Relaxed point defects in GeSn3O8 (Cmmm)

Each is one defect in a periodic cell, named by the atoms that it adds and removes. Nearby atoms may have rearranged, and its site needn't be the most stable one. Unless it was free, the lattice is the bulk crystal's, which may come from another functional.

Ge in place of one O atom (Ge9O63Sn24, charge +6), loosely relaxed in r2SCAN:
96
Lattice="6.5924 -6.6211 -6.2445 6.5924 6.6211 -6.2445 6.5924 -6.6211 6.2445" pbc="T T T"
O 13.496 -1.226 -10.635
Ge 14.773 -1.676 -9.351
O 11.002 -0.174 -9.368
O 13.49 -1.226 -8.078
Sn 9.781 -0.094 -7.758
O 9.866 1.966 -7.759
O 9.936 -4.592 -7.68
Sn 13.071 -3.448 -7.713
O 9.862 -2.115 -7.716
O 16.504 -4.541 -7.621
Ge 9.866 3.167 -6.392
Ge 9.855 -3.302 -6.26
O 14.556 -3.27 -6.285
O 11.334 -0.039 -6.33
O 17.928 -6.66 -6.16
O 7.958 -3.295 -6.238
O 11.79 -3.229 -6.217
Ge 6.638 -0.01 -6.236
O 8.527 0.008 -6.204
O 7.97 3.357 -6.205
Ge 16.454 -3.446 -6.107
Sn 10.081 -6.5 -4.86
O 9.91 2.082 -4.871
O 13.158 -7.819 -4.771
O 6.69 -5.349 -4.835
O 13.125 -5.346 -4.821
O 9.849 -4.528 -4.771
O 9.888 -2.064 -4.793
O 6.641 -1.248 -4.77
O 13.212 -1.197 -4.796
O 6.609 1.201 -4.777
Sn 6.488 3.18 -4.773
Sn 16.374 -6.712 -4.733
O 16.458 -4.651 -4.738
Sn 13.186 -3.27 -4.711
Sn 6.585 -3.247 -4.739
Sn 9.957 -0.045 -4.744
O 9.554 -8.442 -4.366
O 11.968 -9.807 -3.126
O 15.142 -6.626 -3.123
Sn 13.157 -6.542 -3.123
O 11.064 -6.439 -3.122
Sn 6.215 -6.225 -3.125
O 5.329 -3.614 -3.124
Sn 16.465 -3.36 -3.126
O 7.849 -3.346 -3.124
Sn 9.882 -3.256 -3.122
O 11.904 -3.25 -3.122
O 14.452 -3.32 -3.122
O 4.607 -0.076 -3.123
Sn 6.649 -0.035 -3.123
O 8.69 0.081 -3.123
O 11.192 0.2 -3.124
Sn 10.088 3.003 -3.124
O 7.911 3.158 -3.116
O 5.334 3.281 -3.122
O 9.561 -8.453 -1.85
Sn 3.313 -0.039 -1.563
Sn 13.228 -9.863 -1.519
O 13.157 -7.817 -1.474
O 9.859 -4.526 -1.471
Sn 13.187 -3.268 -1.533
Sn 6.586 -3.249 -1.509
O 3.29 -2.123 -1.473
O 9.891 -2.062 -1.452
O 6.639 -1.25 -1.476
O 13.212 -1.196 -1.451
Sn 9.958 -0.043 -1.502
O 6.605 1.196 -1.466
Sn 10.087 -6.499 -1.381
O 6.692 -5.35 -1.415
O 13.126 -5.344 -1.424
Ge 13.246 -13.133 -0.095
O 4.73 -0.101 -0.092
O 11.756 -9.871 -0.031
O 8.556 -6.631 -0.013
O 5.165 -3.254 0.026
O 7.96 -3.296 -0.011
Ge 9.859 -3.3 0.016
O 11.796 -3.223 -0.022
O 1.962 -0.014 0.011
Ge 6.637 -0.015 -0.008
O 8.526 0.007 -0.043
O 11.325 -6.718 0.097
Ge 6.654 -6.517 0.088
O 9.936 -4.59 1.436
O 9.878 -8.741 1.468
O 6.61 -5.306 1.477
Sn 6.639 -3.245 1.515
O 9.863 -2.113 1.472
Sn 9.904 -6.657 1.564
Sn 6.623 -6.575 3.12
O 8.626 -6.624 3.122
Sn 9.878 -3.379 3.122
O 7.876 -3.317 3.122
O 6.609 -5.303 4.761

Ge in place of one O atom (Ge9O63Sn24, charge -2), loosely relaxed in r2SCAN:
96
Lattice="6.5924 -6.6211 -6.2445 6.5924 6.6211 -6.2445 6.5924 -6.6211 6.2445" pbc="T T T"
O 13.008 -1.277 -11.184
O 11.9 -3.265 -9.366
O 11.074 0.045 -9.367
Sn 13.181 -3.299 -7.759
O 9.892 -4.552 -7.715
O 16.482 -4.572 -7.722
O 9.901 -2.06 -7.711
Sn 9.857 -0.015 -7.732
O 9.878 2.042 -7.714
O 13.02 -1.279 -7.55
O 11.271 -6.58 -6.274
O 17.821 -6.589 -6.268
O 7.985 -3.283 -6.271
O 11.807 -3.363 -6.228
Ge 9.9 -3.294 -6.25
O 14.583 -3.303 -6.247
O 8.495 -0.024 -6.224
O 11.229 0.027 -6.223
Ge 13.18 -0.024 -6.205
O 7.991 3.322 -6.24
O 6.552 -5.343 -4.876
O 13.183 -7.871 -4.798
Sn 9.941 -6.575 -4.753
Sn 16.45 -6.636 -4.758
O 13.254 -5.375 -4.805
O 16.471 -4.58 -4.774
O 9.887 -4.497 -4.804
O 9.893 -2.036 -4.781
O 6.58 -1.24 -4.758
O 6.557 1.243 -4.817
O 9.891 2.049 -4.768
Sn 6.641 -3.29 -4.73
Sn 13.205 -3.32 -4.731
O 13.151 -1.266 -4.738
Sn 9.881 0.021 -4.708
Sn 6.587 3.324 -4.729
O 14.445 -9.91 -3.123
Sn 9.836 -9.848 -3.123
Ge 8.462 -7.607 -3.119
O 15.212 -6.667 -3.123
Sn 13.22 -6.615 -3.122
O 11.282 -6.452 -3.122
Sn 6.423 -6.429 -3.124
O 5.359 -3.419 -3.122
O 7.898 -3.354 -3.123
Sn 3.322 -3.323 -3.122
Sn 9.927 -3.283 -3.122
O 11.938 -3.335 -3.122
O 14.478 -3.338 -3.122
O 8.599 -0.056 -3.123
O 4.576 0.023 -3.122
O 11.154 -0.02 -3.123
Sn 13.174 0 -3.123
Sn 6.599 0.069 -3.123
O 7.797 2.873 -3.122
Sn 13.152 -9.934 -1.521
Sn 9.937 -6.57 -1.491
Sn 6.642 -3.291 -1.515
Sn 13.205 -3.319 -1.514
O 3.344 -2.082 -1.497
O 9.893 -2.036 -1.464
O 13.151 -1.266 -1.507
O 6.581 -1.241 -1.487
Sn 3.288 -0.012 -1.539
Sn 9.88 0.022 -1.538
O 13.185 -7.87 -1.446
O 13.255 -5.374 -1.44
O 6.552 -5.345 -1.37
O 9.889 -4.494 -1.439
O 6.558 1.242 -1.429
O 10.127 -8.756 -1.302
O 5.268 -3.365 -0.051
O 1.896 0.001 -0.098
Ge 9.933 -9.973 0.019
O 11.86 -9.984 0.049
O 11.27 -6.583 0.028
Ge 13.179 -6.623 0.004
Ge 3.342 -3.351 -0.019
O 11.807 -3.364 -0.017
O 7.986 -3.283 0.028
Ge 9.9 -3.293 0.006
Ge 6.587 -0.003 -0.004
O 8.496 -0.024 -0.021
Ge 13.179 -0.024 -0.04
O 8.489 -6.616 0.101
O 3.542 -2.135 1.302
O 9.934 -8.703 1.497
Sn 9.882 -6.633 1.541
O 6.56 -5.376 1.486
O 9.894 -4.552 1.471
Sn 6.558 -3.314 1.52
O 9.901 -2.06 1.466
O 8.606 -6.622 3.122
O 5.302 -3.323 3.123
Sn 9.878 -3.317 3.122
O 6.563 -5.376 4.757

Ge in place of one O atom (Ge9O63Sn24, charge +3, atomic moments summing to 0.8 μB), loosely relaxed in r2SCAN:
96
Lattice="6.5924 -6.6211 -6.2445 6.5924 6.6211 -6.2445 6.5924 -6.6211 6.2445" pbc="T T T"
O 13.264 -1.322 -10.951
O 11.176 -0.009 -9.385
Sn 13.209 -0.028 -9.316
Sn 13.187 -3.321 -7.757
Sn 9.922 -0.012 -7.757
O 9.796 -4.591 -7.687
O 16.478 -4.593 -7.71
O 9.909 -2.088 -7.706
O 13.178 -1.263 -7.688
O 9.849 2.08 -7.686
O 11.286 -6.59 -6.247
O 17.754 -6.594 -6.247
O 11.804 -3.368 -6.247
Ge 16.416 -3.365 -6.247
O 7.954 -3.301 -6.247
Ge 9.897 -3.307 -6.247
O 14.556 -3.304 -6.247
Ge 6.615 0.043 -6.247
O 8.535 -0.04 -6.248
O 11.288 0.029 -6.247
O 7.941 3.65 -6.247
O 13.162 -7.857 -4.789
O 13.214 -5.379 -4.794
O 9.797 -4.591 -4.807
O 16.477 -4.593 -4.784
O 9.907 -2.089 -4.789
O 13.178 -1.263 -4.806
O 6.541 -1.188 -4.807
O 6.685 1.253 -4.797
O 9.848 2.08 -4.808
Sn 16.409 -6.665 -4.689
Sn 10.015 -6.614 -4.68
Sn 13.187 -3.321 -4.737
Sn 6.663 -3.16 -4.658
Sn 9.92 -0.012 -4.738
Sn 6.535 3.244 -4.674
O 6.632 -5.224 -4.565
O 14.491 -9.802 -3.169
O 11.897 -3.376 -3.164
O 4.613 0.045 -3.169
O 8.616 -0.036 -3.169
Sn 13.208 -0.028 -3.178
O 11.92 -9.864 -3.144
O 8.654 -6.685 -3.136
O 15.209 -6.657 -3.081
O 11.205 -6.576 -3.08
Sn 13.21 -6.603 -3.139
Sn 9.894 -3.324 -3.121
O 14.465 -3.33 -3.139
O 5.327 -3.244 -3.105
O 7.898 -3.182 -3.08
Sn 6.617 0.019 -3.111
O 11.175 -0.011 -3.11
O 5.305 3.242 -3.085
O 7.873 3.291 -3.11
Sn 13.255 -9.781 -1.591
Sn 13.127 -3.377 -1.574
Sn 3.421 0.008 -1.57
Sn 9.816 -0.044 -1.56
Sn 9.901 -6.637 -1.506
O 6.636 -5.374 -1.457
O 13.277 -5.368 -1.453
O 9.873 -4.568 -1.467
Sn 6.611 -3.307 -1.515
O 9.958 -2.078 -1.456
O 3.309 -2.049 -1.453
O 13.265 -1.322 -1.543
O 6.57 -1.235 -1.461
O 6.622 1.242 -1.455
O 10.005 -8.727 -1.418
O 13.133 -7.809 -1.442
Ge 12.624 -12.22 -0.002
O 11.943 -10.338 -0.002
O 8.526 -6.673 -0.002
Ge 6.614 -6.619 -0.003
O 11.286 -6.554 -0.002
Ge 3.394 -3.325 -0.002
O 5.247 -3.325 -0.002
O 7.982 -3.277 -0.002
Ge 9.891 -3.329 -0.003
O 11.828 -3.349 -0.002
Ge 1.103 -0.982 -0.002
Ge 6.625 -0.009 -0.003
O 8.505 -0.041 -0.003
O 10.004 -8.727 1.412
O 3.309 -2.049 1.448
Sn 9.901 -6.637 1.502
O 6.636 -5.374 1.451
O 9.872 -4.569 1.462
Sn 6.611 -3.307 1.511
O 9.958 -2.078 1.451
Sn 9.897 -9.941 3.109
O 8.653 -6.685 3.131
Sn 3.305 -3.32 3.13
Sn 9.894 -3.324 3.115
O 6.63 -5.225 4.561

Ge in place of one O atom (Ge9O63Sn24, charge +5, atomic moments summing to 0.7 μB), loosely relaxed in r2SCAN:
96
Lattice="6.5924 -6.6211 -6.2445 6.5924 6.6211 -6.2445 6.5924 -6.6211 6.2445" pbc="T T T"
O 13.449 -1.259 -10.694
O 11.025 -0.116 -9.368
O 13.441 -1.259 -8.017
Sn 9.797 -0.074 -7.76
O 9.917 -4.585 -7.681
Sn 13.088 -3.409 -7.725
O 9.868 -2.104 -7.716
O 9.869 1.988 -7.744
O 16.504 -4.562 -7.629
Ge 9.861 3.196 -6.363
Ge 9.86 -3.304 -6.259
O 14.554 -3.277 -6.278
O 11.325 -0.052 -6.321
O 17.92 -6.672 -6.17
O 7.958 -3.295 -6.234
O 11.79 -3.246 -6.221
Ge 6.63 -0.002 -6.24
O 8.523 0.001 -6.211
O 7.968 3.349 -6.211
Ge 16.45 -3.414 -6.139
O 9.91 2.062 -4.864
O 13.165 -7.832 -4.773
Sn 10.048 -6.52 -4.826
O 13.143 -5.353 -4.813
O 6.659 -5.345 -4.837
O 16.461 -4.628 -4.755
O 9.858 -4.534 -4.77
O 9.883 -2.068 -4.79
O 6.626 -1.235 -4.771
O 13.213 -1.212 -4.797
O 6.613 1.223 -4.778
Sn 6.504 3.218 -4.76
Sn 16.391 -6.69 -4.733
Sn 13.184 -3.283 -4.713
Sn 6.578 -3.242 -4.737
Sn 9.947 -0.047 -4.743
O 9.626 -8.526 -4.423
O 11.972 -9.867 -3.125
Ge 8.25 -8.16 -3.106
Sn 13.167 -6.562 -3.122
O 15.156 -6.619 -3.124
O 11.096 -6.473 -3.121
Sn 6.283 -6.269 -3.124
O 5.322 -3.543 -3.124
Sn 16.465 -3.351 -3.127
O 7.846 -3.34 -3.123
Sn 9.878 -3.267 -3.122
O 11.903 -3.262 -3.122
O 14.451 -3.318 -3.122
O 4.599 -0.054 -3.122
Sn 6.637 -0.013 -3.123
O 8.679 0.081 -3.124
O 11.19 0.142 -3.124
Sn 10.064 3.015 -3.123
O 5.325 3.26 -3.122
O 7.914 3.268 -3.115
O 9.637 -8.54 -1.791
Sn 3.31 -0.03 -1.552
Sn 13.226 -9.882 -1.518
O 13.166 -7.829 -1.472
O 9.865 -4.531 -1.471
Sn 13.185 -3.281 -1.53
Sn 6.579 -3.244 -1.511
O 3.289 -2.109 -1.468
O 9.885 -2.067 -1.455
O 6.626 -1.237 -1.475
Sn 9.948 -0.046 -1.504
O 6.609 1.218 -1.465
Sn 10.049 -6.518 -1.416
O 13.145 -5.351 -1.432
O 6.661 -5.346 -1.411
O 13.214 -1.209 -1.45
O 4.718 -0.071 -0.069
O 11.759 -9.868 -0.034
O 8.549 -6.642 -0.023
O 7.959 -3.295 -0.014
Ge 9.864 -3.3 0.015
O 5.166 -3.249 0.03
O 11.796 -3.24 -0.018
O 1.955 -0.024 0.023
Ge 6.629 -0.007 -0.004
O 8.523 0 -0.036
O 11.312 -6.687 0.071
Ge 6.645 -6.549 0.068
O 9.916 -4.583 1.436
O 9.879 -8.726 1.463
O 6.609 -5.327 1.466
Sn 6.635 -3.264 1.515
O 9.869 -2.101 1.472
Sn 9.902 -6.648 1.553
Sn 6.621 -6.585 3.12
O 8.627 -6.621 3.122
Sn 9.879 -3.368 3.122
O 7.877 -3.321 3.121
O 6.61 -5.324 4.772
Ge 6.645 -6.541 6.17

Sn in place of one O atom (Ge8O63Sn25, charge +2), loosely relaxed in r2SCAN:
96
Lattice="6.5924 -6.6211 -6.2445 6.5924 6.6211 -6.2445 6.5924 -6.6211 6.2445" pbc="T T T"
O 13.319 -1.398 -10.818
Sn 16.46 -3.307 -9.361
O 11.182 -0.095 -9.356
Sn 13.197 -3.319 -7.751
Sn 9.92 -0.024 -7.757
O 9.838 -4.56 -7.679
O 16.515 -4.559 -7.72
O 9.84 -2.078 -7.691
O 13.238 -1.255 -7.684
O 9.927 2.058 -7.701
O 15.146 -6.597 -6.245
O 17.775 -6.593 -6.249
O 7.9 -3.4 -6.245
Ge 9.863 -3.299 -6.247
O 11.801 -3.315 -6.248
O 14.575 -3.345 -6.246
Ge 16.47 -3.317 -6.247
Ge 6.609 0.021 -6.247
O 8.54 0.039 -6.246
O 11.293 -0.016 -6.247
O 7.909 3.445 -6.246
O 13.265 -7.859 -4.783
O 13.197 -5.379 -4.789
O 9.845 -4.557 -4.812
O 16.516 -4.559 -4.775
O 9.841 -2.077 -4.804
O 13.236 -1.256 -4.809
O 6.627 -1.193 -4.799
O 6.615 1.232 -4.798
O 9.927 2.059 -4.793
Sn 10.103 -6.562 -4.705
Sn 16.466 -6.622 -4.69
Sn 13.196 -3.319 -4.742
Sn 6.557 -3.181 -4.683
Sn 9.922 -0.022 -4.736
Sn 6.49 3.213 -4.656
O 6.356 -5.198 -4.546
O 11.88 -9.739 -3.182
O 8.67 -6.574 -3.171
O 11.868 -3.374 -3.193
O 4.635 -0.002 -3.169
O 8.641 0.023 -3.158
O 14.454 -9.889 -3.125
Sn 16.455 -9.923 -3.121
Sn 6.624 -6.631 -3.069
O 11.23 -6.623 -3.076
Sn 13.242 -6.609 -3.137
O 15.236 -6.593 -3.094
O 14.451 -3.439 -3.137
O 7.862 -3.27 -3.126
Sn 9.863 -3.298 -3.126
Sn 16.461 -3.309 -3.134
O 5.288 -3.115 -3.065
O 11.181 -0.094 -3.135
Sn 6.647 0.011 -3.111
O 5.275 3.237 -3.054
O 7.858 3.177 -3.112
O 13.321 -1.395 -1.669
Sn 13.152 -9.801 -1.566
Sn 13.086 -3.405 -1.592
Sn 9.868 0 -1.56
O 9.878 -8.679 -1.458
Sn 9.888 -6.612 -1.516
O 6.594 -5.361 -1.453
O 13.21 -5.387 -1.452
O 9.907 -4.547 -1.47
Sn 6.623 -3.298 -1.526
O 9.902 -2.057 -1.463
O 6.678 -1.238 -1.465
Sn 3.5 0.056 -1.544
O 6.611 1.241 -1.458
O 13.225 -7.814 -1.45
O 3.204 -2.065 -1.415
Ge 12.851 -12.549 -0.002
O 11.815 -9.994 -0.004
Ge 6.617 -6.616 -0.002
O 8.522 -6.587 -0.001
O 11.276 -6.62 -0.003
Ge 3.426 -3.405 -0.003
O 5.26 -3.265 -0.003
O 7.983 -3.316 0
Ge 9.882 -3.303 -0.002
O 11.805 -3.289 -0.003
Sn 1.385 -1.065 0.005
O 4.816 -0.038 -0.005
Ge 6.699 -0.003 -0.002
O 6.59 -5.363 1.45
O 3.204 -2.06 1.41
O 9.881 -8.68 1.451
Sn 9.891 -6.614 1.512
O 9.909 -4.548 1.465
Sn 6.62 -3.298 1.523
O 9.906 -2.059 1.461
Sn 6.624 -6.633 3.066
O 8.668 -6.576 3.161
O 6.366 -5.2 4.544

Sn in place of one O atom (Ge8O63Sn25, charge +4), loosely relaxed in r2SCAN:
96
Lattice="6.5924 -6.6211 -6.2445 6.5924 6.6211 -6.2445 6.5924 -6.6211 6.2445" pbc="T T T"
O 13.152 -1.181 -11.045
O 11.908 -3.302 -9.359
O 14.454 -3.255 -9.386
O 11.136 0.007 -9.375
Sn 13.167 -0.118 -9.278
Sn 9.849 3.328 -9.314
Sn 13.217 -3.33 -7.777
Sn 9.838 -0.054 -7.751
O 9.905 -4.622 -7.74
O 16.393 -4.592 -7.739
O 9.908 -2.121 -7.694
O 13.188 -1.288 -7.656
O 9.793 2.016 -7.661
Ge 10.033 -3.459 -6.323
O 11.861 -3.348 -6.255
Ge 16.413 -3.283 -6.287
O 11.265 -0.009 -6.292
O 8.46 -6.601 -6.217
O 17.868 -6.56 -6.212
O 8.02 -3.383 -6.227
O 14.56 -3.367 -6.224
O 7.953 3.365 -6.227
O 8.472 -0.258 -6.082
O 13.153 -7.894 -4.785
O 13.181 -5.414 -4.774
Sn 5.668 -4.559 -4.756
O 9.943 -4.575 -4.795
O 16.666 -4.622 -4.759
O 9.974 -2.08 -4.763
Sn 7.967 -2.02 -4.792
O 13.119 -1.267 -4.782
O 6.251 -1.158 -4.781
O 6.582 1.281 -4.791
O 9.839 2.097 -4.777
Sn 16.387 -6.737 -4.706
Sn 9.899 -6.646 -4.725
Sn 13.198 -3.342 -4.714
Sn 10.062 0.134 -4.714
Sn 6.57 3.332 -4.724
O 8.549 -0.264 -3.273
O 8.568 -6.563 -3.167
O 7.93 -3.265 -3.2
Sn 9.892 -9.911 -3.119
Sn 13.138 -6.675 -3.119
O 15.166 -6.694 -3.093
O 11.12 -6.612 -3.093
O 5.28 -3.361 -3.137
O 11.951 -3.375 -3.111
O 14.46 -3.388 -3.128
O 4.5 0.022 -3.112
O 11.154 0.04 -3.062
Sn 6.483 0.117 -3.081
Sn 9.982 -3.445 -3.045
Sn 6.592 -3.304 -1.57
O 13.159 -1.325 -1.555
Sn 13.181 -9.943 -1.502
O 9.849 -8.685 -1.468
Sn 9.801 -6.641 -1.53
O 6.607 -5.389 -1.474
O 13.226 -5.409 -1.455
Sn 13.209 -3.375 -1.513
O 9.92 -2.094 -1.454
O 6.562 -1.235 -1.494
Sn 3.252 -0.04 -1.515
Sn 9.828 -0.045 -1.527
O 13.139 -7.88 -1.401
O 9.852 -4.602 -1.417
O 3.272 -2.075 -1.441
O 6.628 1.253 -1.433
Ge 13.195 -0.2 -0.149
O 11.747 -9.972 -0.03
O 8.473 -6.656 0.016
Ge 6.596 -6.624 0.013
O 11.162 -6.574 -0.022
Ge 13 -6.535 -0.016
Ge 3.296 -3.304 0.003
O 5.204 -3.338 -0.031
O 7.947 -3.31 -0.024
Ge 9.866 -3.348 0.014
O 11.806 -3.324 -0.008
O 4.646 0 -0.016
Ge 6.554 -0.034 0.014
O 8.49 -0.03 -0.001
O 9.84 -8.731 1.461
Sn 9.839 -6.656 1.53
O 6.526 -5.385 1.451
O 9.854 -4.588 1.461
Sn 6.575 -3.323 1.507
O 3.307 -2.064 1.46
O 9.891 -2.116 1.461
O 8.582 -6.671 3.131
Sn 6.588 -6.616 3.088
Sn 9.872 -3.359 3.111
O 5.314 -3.337 3.136
O 7.848 -3.333 3.135
O 6.599 -5.416 4.806

Sn in place of one O atom (Ge8O63Sn25, charge +6), loosely relaxed in r2SCAN:
96
Lattice="6.5924 -6.6211 -6.2445 6.5924 6.6211 -6.2445 6.5924 -6.6211 6.2445" pbc="T T T"
O 13.098 -1.081 -11.059
O 14.427 -3.125 -9.426
O 11.167 0.083 -9.381
O 11.898 -3.196 -9.328
Sn 9.835 3.262 -9.316
Sn 13.097 -0.29 -9.177
O 16.242 -4.588 -7.8
Sn 13.259 -3.38 -7.793
Sn 9.887 0.026 -7.752
O 9.851 -2.043 -7.678
O 9.851 2.061 -7.693
O 9.776 -4.5 -7.615
O 13.224 -1.353 -7.56
Ge 16.311 -3.405 -6.354
O 17.842 -6.524 -6.262
O 11.931 -3.377 -6.255
Ge 10.179 -3.203 -6.296
Ge 9.885 3.277 -6.261
O 14.528 -3.295 -6.205
O 8.531 0.045 -6.244
O 11.271 -0.045 -6.249
Ge 13.19 -0.019 -6.187
Ge 6.658 0.096 -6.248
O 7.946 3.36 -6.229
O 8.39 -6.409 -6.059
O 7.413 -3.434 -5.913
Sn 5.611 -2.596 -4.905
O 13.082 -7.906 -4.79
O 13.151 -5.447 -4.759
O 9.995 -4.59 -4.804
O 16.43 -4.546 -4.799
O 9.88 -2.119 -4.825
O 13.195 -1.295 -4.779
O 6.761 -1.091 -4.755
O 6.577 1.309 -4.77
O 9.873 2.058 -4.801
Sn 10.198 -6.806 -4.727
Sn 16.452 -6.616 -4.721
Sn 8.03 -4.83 -4.704
Sn 13.212 -3.376 -4.685
Sn 9.899 0.008 -4.73
Sn 6.543 3.331 -4.734
O 8.502 -6.381 -3.344
O 5.322 -3.479 -3.167
O 7.937 -3.508 -3.186
O 8.62 -0.054 -3.156
Sn 13.177 -0.025 -3.19
Sn 9.866 3.286 -3.158
Sn 16.449 -9.895 -3.119
Sn 13.225 -6.722 -3.095
O 15.226 -6.662 -3.104
O 11.936 -3.36 -3.117
O 14.458 -3.332 -3.114
O 11.156 -0.066 -3.115
O 4.593 0.007 -3.113
Sn 6.621 0.089 -3.08
O 11.168 -6.684 -3.03
Sn 9.978 -3.19 -3.027
Sn 13.144 -10.008 -1.571
Sn 6.631 -3.368 -1.557
O 13.225 -1.352 -1.583
O 9.758 -8.665 -1.522
Sn 9.905 -6.602 -1.46
O 6.623 -5.463 -1.472
O 13.171 -5.422 -1.484
Sn 13.201 -3.404 -1.514
O 6.626 -1.285 -1.506
Sn 3.281 0.027 -1.544
Sn 9.836 0.007 -1.549
O 13.22 -7.942 -1.385
O 9.944 -4.552 -1.438
O 3.251 -2.035 -1.443
O 9.866 -2.03 -1.405
O 6.641 1.235 -1.428
O 11.564 -10.123 -0.249
Ge 13.032 -0.244 -0.224
O 5.214 -3.348 -0.064
O 4.699 0.02 -0.099
O 11.313 -6.729 0.049
O 8.537 -6.642 0.036
O 7.968 -3.345 -0.008
Ge 9.873 -3.299 0.031
O 11.811 -3.22 -0.015
Ge 6.646 -0.06 -0.001
O 8.516 -0.024 0.009
O 3.289 -2.106 1.43
O 10.142 -8.698 1.482
Sn 9.898 -6.543 1.546
O 6.59 -5.391 1.451
O 9.936 -4.521 1.482
Sn 6.561 -3.344 1.486
O 9.887 -2.042 1.47
O 8.616 -6.605 3.127
O 5.288 -3.361 3.095
O 7.84 -3.333 3.118
O 6.608 -5.458 4.774

Sn in place of one O atom (Ge8O63Sn25, charge -2), loosely relaxed in r2SCAN:
96
Lattice="6.5924 -6.6211 -6.2445 6.5924 6.6211 -6.2445 6.5924 -6.6211 6.2445" pbc="T T T"
O 13.173 -1.281 -11.136
O 14.499 -2.978 -9.367
O 11.01 -0.053 -9.367
Sn 9.903 3.267 -9.367
O 9.902 -4.578 -7.712
O 16.45 -4.633 -7.713
Sn 13.157 -3.293 -7.718
O 9.969 -2.093 -7.713
Sn 9.801 -0.058 -7.738
O 9.899 2.008 -7.704
O 13.179 -1.282 -7.597
O 11.282 -6.59 -6.268
Ge 9.914 -3.327 -6.251
O 8.021 -3.211 -6.303
O 11.246 -0.028 -6.252
O 8.004 3.306 -6.262
Ge 13.178 -6.61 -6.231
O 11.808 -3.372 -6.206
Ge 16.521 -3.358 -6.24
O 14.597 -3.316 -6.227
O 8.482 -0.071 -6.207
Ge 13.186 -0.028 -6.183
Ge 9.929 3.263 -6.25
O 6.58 -5.235 -5.068
O 13.15 -7.88 -4.789
Sn 16.392 -6.678 -4.751
Sn 9.891 -6.642 -4.781
O 13.249 -5.38 -4.79
O 16.492 -4.613 -4.784
O 9.855 -4.545 -4.812
Sn 6.673 -3.204 -4.794
O 9.898 -2.084 -4.769
O 6.652 1.289 -4.785
O 9.858 1.988 -4.776
Sn 6.564 3.331 -4.771
Sn 13.212 -3.331 -4.712
O 13.117 -1.287 -4.739
O 6.55 -1.204 -4.747
Sn 9.911 -0.051 -4.714
O 14.495 -9.903 -3.123
Sn 7.999 -7.402 -3.116
O 15.145 -6.697 -3.122
Sn 13.149 -6.638 -3.122
O 11.188 -6.467 -3.123
Sn 6.12 -5.728 -3.124
O 5.388 -3.66 -3.122
Sn 9.923 -3.354 -3.123
O 11.933 -3.382 -3.122
O 7.874 -3.346 -3.123
O 14.489 -3.319 -3.122
O 4.601 0.044 -3.122
O 8.617 -0.033 -3.122
O 11.17 -0.011 -3.122
Sn 13.193 -0.023 -3.122
Sn 6.614 0.079 -3.122
O 5.366 3.232 -3.122
Sn 9.969 3.215 -3.123
Sn 3.331 3.279 -3.123
Sn 3.316 -0.027 -1.551
Sn 13.205 -9.951 -1.532
O 13.15 -7.879 -1.455
Sn 9.893 -6.637 -1.462
O 13.248 -5.38 -1.455
Sn 13.212 -3.331 -1.533
Sn 6.673 -3.206 -1.452
O 3.405 -2.103 -1.496
O 9.898 -2.083 -1.477
O 13.118 -1.287 -1.505
O 6.549 -1.205 -1.498
Sn 9.912 -0.05 -1.531
O 6.652 1.288 -1.46
O 10.015 -8.807 -1.436
O 9.858 -4.542 -1.432
O 6.579 -5.236 -1.177
O 1.892 -0.055 -0.165
Ge 13.186 -0.029 -0.061
O 11.837 -9.913 -0.006
O 11.283 -6.59 0.025
Ge 13.179 -6.609 -0.013
O 11.809 -3.371 -0.039
O 5.246 -3.293 0.005
Ge 9.914 -3.325 0.006
O 8.482 -0.071 -0.038
O 11.246 -0.025 0.007
O 8.021 -3.212 0.058
O 8.483 -6.675 0.167
O 3.426 -2.187 1.434
O 9.997 -8.724 1.496
O 6.568 -5.381 1.518
O 9.902 -4.578 1.467
Sn 6.612 -3.33 1.531
O 9.968 -2.092 1.468
Sn 9.907 -6.648 1.552
O 8.621 -6.687 3.123
O 5.363 -3.349 3.122
O 6.57 -5.381 4.726
